Relaxed surfaces of HgZn3S4 (I-42m)

Miller indices refer to the conventional cell with roughly a = 5.5 Å, c = 11.0 Å. A slab's termination, or an adsorbate's site, needn't be the most stable one. Unless it was free, the lattice is the bulk crystal's, which may come from another functional.

A (102) slab (6 Hg, 24 S and 18 Zn atoms), relaxed in r2SCAN+rVV10:
48
Lattice="5.5005 0 0 0 15.5243 0 0 0 24.0906" pbc="T T F"
S 1.649 7.767 6.864
S 1.233 4.047 7.048
S 1.311 15.312 7.089
S 1.352 11.584 7.157
Hg 2.376 1.942 7.57
Zn 2.485 5.818 7.658
Zn 2.479 9.709 7.655
Zn 2.454 13.473 7.716
Hg 0.125 7.754 8.847
Zn 0.075 3.849 9.05
Zn 0.067 15.479 9.029
Zn 0.061 11.599 9.071
S 4.269 13.543 9.073
S 4.293 1.899 9.231
S 4.147 5.703 9.196
S 4.117 9.768 9.213
S 1.565 3.85 10.899
S 1.332 0.092 11.029
Zn 2.847 1.884 11.092
Zn 2.815 5.815 11.128
S 1.489 7.712 11.105
S 1.35 11.473 11.051
Zn 2.805 9.634 11.169
Hg 2.803 13.557 11.196
Hg 0.053 3.816 12.895
Zn 0.055 7.738 12.921
S 4.101 5.9 13.039
S 4.24 9.66 12.986
Zn 0.065 11.557 12.962
Zn 0.096 15.488 12.998
S 4.082 1.756 13.061
S 4.315 13.522 13.192
S 1.367 7.604 14.877
S 1.397 11.67 14.894
S 1.542 15.474 14.86
S 1.519 3.83 15.017
Zn 2.811 5.773 15.019
Zn 2.826 13.524 15.041
Zn 2.817 1.893 15.061
Hg 2.876 9.619 15.243
Zn 5.204 3.899 16.374
Zn 5.229 7.663 16.436
Zn 5.235 11.554 16.433
Hg 5.126 15.43 16.52
S 4.102 5.789 16.934
S 4.061 2.061 17.002
S 3.983 13.326 17.043
S 4.399 9.606 17.227

A (110) slab (3 Hg, 12 S and 9 Zn atoms), relaxed in r2SCAN+rVV10 with the first 8 atoms held:
24
Lattice="6.7174 0 0 -2.2133 6.3423 0 0 0 23.9964" pbc="T T F"
S 3.435 2.331 10.959
Zn 3.359 0 11.092
Zn -1.107 3.171 11.092
S -1.03 5.502 11.225
Zn 0 0 13.037
S -0.134 2.317 13.037
Hg 2.252 3.171 13.037
S 2.272 5.705 13.037
S -1.005 5.484 6.885
S 3.361 2.384 7.154
Zn 3.08 0.183 7.638
Zn 5.346 3.374 7.638
Hg -2.117 6.274 9.005
Zn 2.287 3.146 9.06
S 0.05 2.483 9.184
S 2.176 5.477 9.184
S -1.033 5.504 14.849
Zn -1.065 3.183 15.034
Zn 1.148 6.299 15.034
S 3.47 2.306 15.118
Zn 1.992 3.356 16.443
Hg 6.372 0.245 16.545
S -0.034 2.61 17.029
S 2.029 5.515 17.029

A (110) slab (5 Hg, 20 S and 15 Zn atoms), relaxed in r2SCAN+rVV10 with the first 16 atoms held:
40
Lattice="6.7174 0 0 -2.2133 6.3423 0 0 0 31.7753" pbc="T T F"
Zn 0 0 13.037
S -0.134 2.317 13.037
Hg 2.252 3.171 13.037
S 2.272 5.705 13.037
S -1.03 5.502 14.849
Zn 3.359 0 14.982
Zn -1.107 3.171 14.982
S 3.435 2.331 15.114
Hg 0 0 16.926
S 0.02 2.534 16.926
Zn 2.252 3.171 16.926
S 2.118 5.488 16.926
S 3.435 2.331 18.738
Zn 3.359 0 18.871
Zn -1.107 3.171 18.871
S -1.03 5.502 19.004
S -1.02 5.495 6.873
S 3.335 2.402 7.143
Zn 3.053 0.204 7.643
Zn 5.317 3.393 7.643
Zn 2.252 3.171 9.039
Hg -2.163 6.307 8.963
S 0.019 2.505 9.192
S 2.145 5.499 9.192
S 3.409 2.349 10.928
Zn 3.343 0.014 11.125
Zn 5.592 3.181 11.125
S -1.057 5.521 11.185
Zn 6.708 0.007 20.797
S -0.152 2.329 20.832
Hg 2.238 3.181 20.789
S 2.255 5.718 20.832
S -1.046 5.513 22.622
Zn -1.096 3.194 22.83
Zn 1.128 6.325 22.83
S 3.438 2.329 22.898
Zn 1.957 3.381 24.225
Hg 6.366 0.249 24.31
S -0.062 2.618 24.816
S 2.012 5.538 24.816
